Relaxed structures from a DFT study of these cases:
- a bilayer of α-In2Se3 (fourfold side down) on α-In2Se3 (fourfold side up) in AcBbA BcCaB stacking; at -4% biaxial strain, sites lettered from the bottom, anions in capitals
- a bilayer of α-In2Se3 (fourfold side down) on α-In2Se3 (fourfold side up) midway between AcBbA BcCaB and AcBbA CaAbC stacking; at -4% biaxial strain, sites lettered from the bottom, anions in capitals
- a bilayer of α-In2Se3 (fourfold side down) on α-In2Se3 (fourfold side up) in AcBbA AbBcA stacking; at -4% biaxial strain, sites lettered from the bottom, anions in capitals
- a bilayer of α-In2Se3 (fourfold side down) on α-In2Se3 (fourfold side up) sliding from AcBbA BcCaB to AcBbA CaAbC stacking; at -4% biaxial strain, sites lettered from the bottom, anions in capitals
- a bilayer of α-In2Se3 (fourfold side down) on α-In2Se3 (fourfold side up) with its upper layer shifted 5/12 of the cell's long diagonal from AcBbA AbBcA stacking; at -4% biaxial strain, sites lettered from the bottom, anions in capitals

They can include metastable forms, forms that only their symmetry keeps from distorting, and reference structures, such as a clean host or a free molecule. Many lattices were held, and may come from another functional.

A free-standing sheet (4 In and 6 Se atoms), relaxed in r2SCAN+rVV10:
10
Lattice="3.3486 -1.9333 0 3.3486 1.9333 0 0 0 32" pbc="T T F"
Se 0 0 7.11
In 4.465 0 8.498
Se 2.232 0 10.232
In 2.232 0 12.734
Se 0 0 14.071
Se 0 0 17.929
In 2.232 0 19.266
Se 2.232 0 21.768
In 4.465 0 23.502
Se 0 0 24.89

A free-standing sheet (4 In and 6 Se atoms), relaxed in r2SCAN+rVV10 with the layers' lateral shift held:
10
Lattice="3.3486 -1.9333 0 3.3486 1.9333 0 0 0 32" pbc="T T F"
Se 0.964 0 7.708
In 5.456 0 9.084
Se 2.854 0 10.995
In 0.936 0 12.899
Se 5.417 0 14.279
Se 1.085 0 17.469
In 3.318 0 18.798
Se 3.363 0 21.305
In 5.605 0 23.033
Se 1.14 0 24.43

A free-standing sheet (4 In and 6 Se atoms), relaxed in r2SCAN+rVV10:
10
Lattice="3.3486 -1.9333 0 3.3486 1.9333 0 0 0 32" pbc="T T F"
Se 0 0 7.445
In 4.465 0 8.833
Se 2.232 0 10.567
In 2.232 0 13.068
Se 0 0 14.405
Se 2.232 0 17.596
In 4.465 0 18.932
Se 4.465 0 21.433
In 0 0 23.167
Se 2.232 0 24.555

A free-standing sheet (4 In and 6 Se atoms), relaxed in r2SCAN+rVV10 with the layers' lateral shift held:
10
Lattice="3.3486 -1.9333 0 3.3486 1.9333 0 0 0 32" pbc="T T F"
Se 6.642 0 7.421
In 4.408 0 8.809
Se 2.197 0 10.544
In 2.308 0 13.043
Se 0.073 0 14.38
Se 2.7 0 17.621
In 4.932 0 18.957
Se 5.066 0 21.456
In 0.629 0 23.191
Se 2.858 0 24.579

A free-standing sheet (4 In and 6 Se atoms), relaxed in r2SCAN+rVV10 with the layers' lateral shift held:
10
Lattice="3.3486 -1.9333 0 3.3486 1.9333 0 0 0 32" pbc="T T F"
Se 6.693 0 7.384
In 4.461 0 8.772
Se 2.228 0 10.506
In 2.239 0 13.008
Se 0.005 0 14.345
Se 3.353 0 17.655
In 5.588 0 18.992
Se 5.577 0 21.494
In 1.112 0 23.228
Se 3.345 0 24.616

A free-standing sheet (2 In and 3 Se atoms), relaxed in r2SCAN+rVV10:
5
Lattice="3.3251 -1.9333 0 3.3251 1.9333 0 0 0 21" pbc="T T F"
Se 0.019 0 7.012
In 2.244 0 8.355
Se 2.199 0 10.856
In 4.416 0 12.594
Se 6.639 0 13.988

A free-standing sheet (2 In and 3 Se atoms), relaxed in r2SCAN+rVV10:
5
Lattice="3.372 -1.9333 0 3.372 1.9333 0 0 0 21" pbc="T T F"
Se 6.74 0 7.029
In 2.237 0 8.357
Se 2.256 0 10.859
In 4.503 0 12.59
Se 0 0 13.971

A free-standing sheet (2 In and 3 Se atoms), relaxed in rev-vdW-DF2:
5
Lattice="3.3726 -1.9472 0 3.3726 1.9472 0 0 0 21" pbc="T T F"
Se 0 0 6.985
In 2.248 0 8.342
Se 2.248 0 10.873
In 4.497 0 12.607
Se 0 0 14.016

A free-standing sheet (4 In and 6 Se atoms), relaxed in rev-vdW-DF2:
10
Lattice="3.3726 -1.9472 0 3.3726 1.9472 0 0 0 32" pbc="T T F"
Se 0 0 7.076
In 4.497 0 8.485
Se 2.248 0 10.219
In 2.248 0 12.751
Se 0 0 14.111
Se 0 0 17.889
In 2.248 0 19.249
Se 2.248 0 21.781
In 4.497 0 23.515
Se 0 0 24.924

A free-standing sheet (4 In and 6 Se atoms), relaxed in rev-vdW-DF2 with the layers' lateral shift held:
10
Lattice="3.3726 -1.9472 0 3.3726 1.9472 0 0 0 32" pbc="T T F"
Se 0.967 0 7.717
In 5.488 0 9.113
Se 2.9 0 11.034
In 0.936 0 12.932
Se 5.449 0 14.342
Se 1.076 0 17.393
In 3.325 0 18.742
Se 3.394 0 21.284
In 5.659 0 23.01
Se 1.161 0 24.432

A free-standing sheet (4 In and 6 Se atoms), relaxed in rev-vdW-DF2:
10
Lattice="3.3726 -1.9472 0 3.3726 1.9472 0 0 0 32" pbc="T T F"
Se 0 0 7.415
In 4.497 0 8.824
Se 2.248 0 10.558
In 2.248 0 13.09
Se 0 0 14.451
Se 2.248 0 17.55
In 4.497 0 18.909
Se 4.497 0 21.441
In 0 0 23.175
Se 2.248 0 24.584

A free-standing sheet (4 In and 6 Se atoms), relaxed in rev-vdW-DF2 with the layers' lateral shift held:
10
Lattice="3.3726 -1.9472 0 3.3726 1.9472 0 0 0 32" pbc="T T F"
Se 6.672 0 7.397
In 4.42 0 8.805
Se 2.202 0 10.541
In 2.349 0 13.069
Se 0.096 0 14.43
Se 2.731 0 17.57
In 4.979 0 18.93
Se 5.096 0 21.459
In 0.624 0 23.194
Se 2.87 0 24.603

A free-standing sheet (4 In and 6 Se atoms), relaxed in rev-vdW-DF2 with the layers' lateral shift held:
10
Lattice="3.3726 -1.9472 0 3.3726 1.9472 0 0 0 32" pbc="T T F"
Se 6.739 0 7.363
In 4.49 0 8.772
Se 2.242 0 10.505
In 2.259 0 13.036
Se 0.008 0 14.396
Se 3.38 0 17.604
In 5.632 0 18.964
Se 5.615 0 21.495
In 1.118 0 23.228
Se 3.366 0 24.637

A free-standing sheet (2 In and 3 Se atoms), relaxed in rev-vdW-DF2:
5
Lattice="3.349 -1.9472 0 3.349 1.9472 0 0 0 21" pbc="T T F"
Se 0.007 0 6.976
In 2.248 0 8.341
Se 2.221 0 10.871
In 4.456 0 12.609
Se 6.696 0 14.024

A free-standing sheet (2 In and 3 Se atoms), relaxed in rev-vdW-DF2:
5
Lattice="3.3962 -1.9472 0 3.3962 1.9472 0 0 0 21" pbc="T T F"
Se 6.779 0 6.993
In 2.243 0 8.343
Se 2.279 0 10.874
In 4.542 0 12.604
Se 0.007 0 14.007

A free-standing sheet (2 In and 3 Se atoms), relaxed in optB86b-vdW:
5
Lattice="3.3648 -1.9427 0 3.3648 1.9427 0 0 0 21" pbc="T T F"
Se 0 0 6.983
In 2.243 0 8.344
Se 2.243 0 10.872
In 4.486 0 12.607
Se 0 0 14.018

A free-standing sheet (4 In and 6 Se atoms), relaxed in optB86b-vdW:
10
Lattice="3.3648 -1.9427 0 3.3648 1.9427 0 0 0 32" pbc="T T F"
Se 0 0 7.076
In 4.486 0 8.488
Se 2.243 0 10.222
In 2.243 0 12.751
Se 0 0 14.115
Se 0 0 17.885
In 2.243 0 19.249
Se 2.243 0 21.778
In 4.486 0 23.512
Se 0 0 24.924

A free-standing sheet (4 In and 6 Se atoms), relaxed in optB86b-vdW with the layers' lateral shift held:
10
Lattice="3.3648 -1.9427 0 3.3648 1.9427 0 0 0 32" pbc="T T F"
Se 0.962 0 7.715
In 5.47 0 9.115
Se 2.906 0 11.033
In 0.931 0 12.926
Se 5.432 0 14.34
Se 1.073 0 17.394
In 3.316 0 18.745
Se 3.387 0 21.285
In 5.646 0 23.01
Se 1.159 0 24.436

A free-standing sheet (4 In and 6 Se atoms), relaxed in optB86b-vdW:
10
Lattice="3.3648 -1.9427 0 3.3648 1.9427 0 0 0 32" pbc="T T F"
Se 0 0 7.413
In 4.486 0 8.825
Se 2.243 0 10.559
In 2.243 0 13.088
Se 0 0 14.453
Se 2.243 0 17.549
In 4.486 0 18.911
Se 4.486 0 21.441
In 0 0 23.175
Se 2.243 0 24.586

A free-standing sheet (4 In and 6 Se atoms), relaxed in optB86b-vdW with the layers' lateral shift held:
10
Lattice="3.3648 -1.9427 0 3.3648 1.9427 0 0 0 32" pbc="T T F"
Se 6.659 0 7.397
In 4.414 0 8.808
Se 2.198 0 10.544
In 2.339 0 13.069
Se 0.093 0 14.434
Se 2.665 0 17.569
In 4.904 0 18.933
Se 5.116 0 21.454
In 0.67 0 23.191
Se 2.908 0 24.602

A free-standing sheet (4 In and 6 Se atoms), relaxed in optB86b-vdW with the layers' lateral shift held:
10
Lattice="3.3648 -1.9427 0 3.3648 1.9427 0 0 0 32" pbc="T T F"
Se 6.724 0 7.359
In 4.481 0 8.77
Se 2.238 0 10.504
In 2.253 0 13.033
Se 0.007 0 14.397
Se 3.372 0 17.603
In 5.618 0 18.967
Se 5.603 0 21.496
In 1.116 0 23.23
Se 3.359 0 24.641

A free-standing sheet (2 In and 3 Se atoms), relaxed in optB86b-vdW:
5
Lattice="3.3413 -1.9427 0 3.3413 1.9427 0 0 0 21" pbc="T T F"
Se 0.013 0 6.974
In 2.249 0 8.343
Se 2.212 0 10.87
In 4.442 0 12.608
Se 6.677 0 14.026

A free-standing sheet (2 In and 3 Se atoms), relaxed in optB86b-vdW:
5
Lattice="3.3884 -1.9427 0 3.3884 1.9427 0 0 0 21" pbc="T T F"
Se 6.773 0 6.991
In 2.247 0 8.345
Se 2.269 0 10.873
In 4.524 0 12.604
Se 0 0 14.008

A free-standing sheet (4 In and 6 Se atoms), relaxed in LDA:
10
Lattice="3.3102 -1.9112 0 3.3102 1.9112 0 0 0 32" pbc="T T F"
Se 0 0 7.223
In 4.414 0 8.614
Se 2.207 0 10.312
In 2.207 0 12.804
Se 0 0 14.146
Se 0 0 17.854
In 2.207 0 19.196
Se 2.207 0 21.688
In 4.414 0 23.386
Se 0 0 24.777

A free-standing sheet (4 In and 6 Se atoms), relaxed in LDA with the layers' lateral shift held:
10
Lattice="3.3102 -1.9112 0 3.3102 1.9112 0 0 0 32" pbc="T T F"
Se 0.934 0 7.922
In 5.362 0 9.299
Se 2.915 0 11.175
In 0.907 0 13.014
Se 5.33 0 14.416
Se 1.061 0 17.311
In 3.269 0 18.639
Se 3.329 0 21.147
In 5.55 0 22.833
Se 1.135 0 24.245

A free-standing sheet (4 In and 6 Se atoms), relaxed in LDA:
10
Lattice="3.3102 -1.9112 0 3.3102 1.9112 0 0 0 32" pbc="T T F"
Se 0 0 7.591
In 4.414 0 8.982
Se 2.207 0 10.68
In 2.207 0 13.172
Se 0 0 14.517
Se 2.207 0 17.484
In 4.414 0 18.827
Se 4.414 0 21.32
In 0 0 23.018
Se 2.207 0 24.409

A free-standing sheet (4 In and 6 Se atoms), relaxed in LDA with the layers' lateral shift held:
10
Lattice="3.3102 -1.9112 0 3.3102 1.9112 0 0 0 32" pbc="T T F"
Se 6.561 0 7.566
In 4.352 0 8.957
Se 2.167 0 10.656
In 2.288 0 13.145
Se 0.078 0 14.49
Se 2.699 0 17.51
In 4.907 0 18.854
Se 4.993 0 21.344
In 0.598 0 23.043
Se 2.803 0 24.434

A free-standing sheet (4 In and 6 Se atoms), relaxed in LDA with the layers' lateral shift held:
10
Lattice="3.3102 -1.9112 0 3.3102 1.9112 0 0 0 32" pbc="T T F"
Se 6.614 0 7.529
In 4.407 0 8.919
Se 2.201 0 10.618
In 2.217 0 13.109
Se 0.008 0 14.453
Se 3.318 0 17.547
In 5.528 0 18.891
Se 5.511 0 21.382
In 1.097 0 23.081
Se 3.304 0 24.471

A free-standing sheet (2 In and 3 Se atoms), relaxed in LDA:
5
Lattice="3.2871 -1.9112 0 3.2871 1.9112 0 0 0 21" pbc="T T F"
Se 0.02 0 7.032
In 2.22 0 8.378
Se 2.173 0 10.868
In 4.364 0 12.571
Se 6.563 0 13.968

A free-standing sheet (2 In and 3 Se atoms), relaxed in LDA:
5
Lattice="3.3334 -1.9112 0 3.3334 1.9112 0 0 0 21" pbc="T T F"
Se 6.659 0 7.05
In 2.207 0 8.38
Se 2.234 0 10.871
In 4.454 0 12.566
Se 0.002 0 13.95

A free-standing sheet (4 In and 6 Se atoms), relaxed in r2SCAN+rVV10 with the layers' lateral shift held:
10
Lattice="3.3486 -1.9333 0 3.3486 1.9333 0 0 0 32" pbc="T T F"
Se 3.335 1.828 7.372
In 4.45 -0.11 8.76
Se 2.221 -0.066 10.497
In 2.253 0.143 12.99
Se 3.368 -1.795 14.327
Se 3.368 0.345 17.673
In 5.602 0.34 19.01
Se 5.569 0.55 21.503
In 1.101 0.593 23.24
Se 3.335 0.589 24.628
